Relaxed crystal structures

HfH (P-3m1), relaxed in r2SCAN:
{"group": "P-3m1", "cell": {"a": 3.196, "c": 5.55}, "sites": [["Hf", "2d", "1/3", "2/3", 0.269], ["H", "2d", "1/3", "2/3", 0.8953]]}

HfTe (P-6m2), relaxed in PBEsol:
{"group": "P-6m2", "cell": {"a": 3.689, "c": 3.848}, "sites": [["Hf", "1a", 0, 0, 0], ["Te", "1d", "1/3", "2/3", 0.5]]}

HfH (R-3m), relaxed in PBEsol:
{"group": "R-3m", "cell": {"a": 3.243, "c": 16.217}, "sites": [["Hf", "6c", 0, 0, 0.2575], ["H", "6c", 0, 0, 0.1289]]}
